Relaxed structures: I4/mmm Th2N2Te(102) on R-3m GeSb2Te4(0001)

1 cell of Th2N2Te(102) on 4 of GeSb2Te4(0001), with [010] along [1-210]; the film is strained by +4.0% and −4.4% in the plane and +0.9% along its normal. The learned potential PET-MAD placed the film on the substrate, for up to three pairs of terminations. DFT then relaxed up to 6 Å on each side of the interface, with the rest of the substrate held and the rest of the film rigid, and the same atoms of each slab alone.

The interface (8 Ge, 22 N, 16 Sb, 43 Te and 22 Th atoms), relaxed in r2SCAN+rVV10:
111
Lattice="4.2598 0 0 0 14.7565 0 0 0 60.48" pbc="T T F"
Te 0.002 2.46 7.577
Te 2.132 6.149 7.577
Te 0.002 9.838 7.577
Te 2.132 13.527 7.577
Sb 2.136 1.232 9.277
Sb 0.006 4.921 9.277
Sb 2.136 8.61 9.277
Sb 0.006 12.299 9.277
Te 0.001 0.002 11.287
Te 2.131 3.692 11.287
Te 0.001 7.381 11.287
Te 2.131 11.07 11.287
Ge 0 2.459 12.943
Ge 2.13 6.149 12.943
Ge 0 9.838 12.943
Ge 2.13 13.527 12.943
Te 2.13 1.23 14.632
Te 0 4.919 14.632
Te 2.13 8.608 14.632
Te 0 12.297 14.632
Sb 0 0 16.641
Sb 2.13 3.689 16.641
Sb 0 7.378 16.641
Sb 2.13 11.067 16.641
Te 0 2.459 18.341
Te 2.13 6.149 18.341
Te 0 9.838 18.341
Te 2.13 13.527 18.341
Te 2.13 1.23 21.296
Te 0 4.919 21.296
Te 2.13 8.608 21.296
Te 0 12.297 21.296
Sb 0 0 22.996
Sb 2.13 3.689 22.996
Sb 0 7.378 22.996
Sb 2.13 11.067 22.996
Te 0 2.459 25.005
Te 2.13 6.149 25.005
Te 0 9.838 25.005
Te 2.13 13.527 25.005
Ge 2.13 1.23 26.694
Ge 0 4.919 26.694
Ge 2.13 8.608 26.694
Ge 0 12.297 26.694
Te 4.259 0 28.394
Te 2.13 3.629 28.358
Te 4.259 7.365 28.365
Te 2.129 11.085 28.387
Sb 4.257 9.832 30.226
Sb 4.258 2.415 30.368
Sb 2.13 6.115 30.386
Sb 2.13 13.549 30.504
Te 2.127 8.568 31.998
Te 4.259 4.92 32.108
Te 4.259 12.249 32.113
Te 2.13 1.23 32.166
Th 4.249 7.46 34.577
N 2.119 6.703 34.99
Te 2.116 10.215 35.121
N 2.116 13.872 35.07
Th 4.246 13.007 35.522
Th 2.116 1.113 36.222
N 4.246 0.155 36.72
Te 4.247 3.748 36.73
N 4.249 7.422 36.785
Th 2.119 6.454 37.263
Th 4.248 9.435 37.946
N 2.116 1.077 38.517
N 2.118 8.485 38.488
Te 2.116 12.194 38.47
Th 4.246 0.162 39.072
Th 2.117 3.099 39.678
N 4.246 2.146 40.236
Te 4.251 5.825 40.248
N 4.249 9.486 40.254
Th 2.117 8.578 40.814
Th 4.252 11.464 41.432
N 2.119 3.146 42.006
N 2.116 10.563 41.988
Te 2.121 14.242 42
Th 4.247 2.238 42.566
Th 2.122 5.124 43.184
N 4.246 4.224 43.74
Te 4.251 7.902 43.753
N 4.249 11.563 43.758
Th 2.117 10.655 44.318
Th 4.252 13.541 44.936
Te 2.121 1.563 45.505
N 2.119 5.224 45.51
N 2.116 12.641 45.492
Th 4.247 4.316 46.07
Th 2.122 7.202 46.688
N 4.246 6.301 47.244
Te 4.251 9.98 47.257
N 4.249 13.641 47.262
Th 2.113 12.677 47.792
Th 4.246 0.85 48.415
Te 2.136 3.583 49.035
N 2.123 7.277 49.018
N 2.119 14.688 48.98
Th 4.245 6.301 49.52
Th 2.125 9.27 50.313
N 4.25 0.834 50.764
N 4.256 8.287 50.779
Te 0.002 11.968 50.8
Th 2.115 14.624 51.245
Th 4.248 2.683 52.043
N 2.123 1.833 52.477
Te 2.153 5.528 52.546
N 2.127 8.981 52.602
Th 4.257 8.161 52.919

The strained slab of I4/mmm Th2N2Te(102) alone (22 N, 11 Te and 22 Th atoms), relaxed in r2SCAN+rVV10:
55
Lattice="4.2598 0 0 0 14.7565 0 0 0 32" pbc="T T F"
Th 4.242 7.527 6.81
N 2.113 6.705 7.158
Te 2.117 10.129 7.236
N 2.111 13.809 7.334
Th 4.242 12.936 7.771
Th 2.111 1.021 8.519
N 4.241 0.055 9.002
Te 4.242 3.667 9.009
N 4.243 7.375 8.977
Th 2.113 6.398 9.438
Th 4.242 9.368 10.199
N 2.112 8.401 10.723
Te 2.109 12.1 10.702
N 2.111 0.978 10.797
Th 4.24 0.065 11.354
Th 2.111 3.016 11.934
N 4.239 2.057 12.487
Te 4.245 5.735 12.5
N 4.242 9.396 12.506
Th 2.111 8.489 13.066
Th 4.245 11.374 13.683
N 2.109 10.474 14.239
N 2.112 3.057 14.258
Te 2.115 14.152 14.252
Th 4.24 2.149 14.818
Th 2.115 5.035 15.435
N 4.239 4.135 15.991
Te 4.245 7.813 16.004
N 4.242 11.474 16.01
Th 2.111 10.566 16.57
Th 4.245 13.452 17.187
N 2.109 12.552 17.743
Te 2.115 1.473 17.756
N 2.112 5.134 17.762
Th 4.24 4.227 18.322
Th 2.115 7.112 18.939
N 4.239 6.212 19.495
Te 4.245 9.89 19.508
N 4.242 13.551 19.514
Th 2.106 12.587 20.044
Th 4.24 0.761 20.666
N 2.113 14.599 21.232
Te 2.13 3.494 21.286
N 2.117 7.188 21.269
Th 4.239 6.212 21.771
Th 2.119 9.181 22.565
N 4.244 0.744 23.016
N 4.249 8.197 23.03
Te 4.255 11.879 23.051
Th 2.109 14.535 23.497
Th 4.241 2.594 24.295
N 2.116 1.743 24.728
Te 2.146 5.439 24.797
N 2.12 8.891 24.854
Th 4.251 8.071 25.171
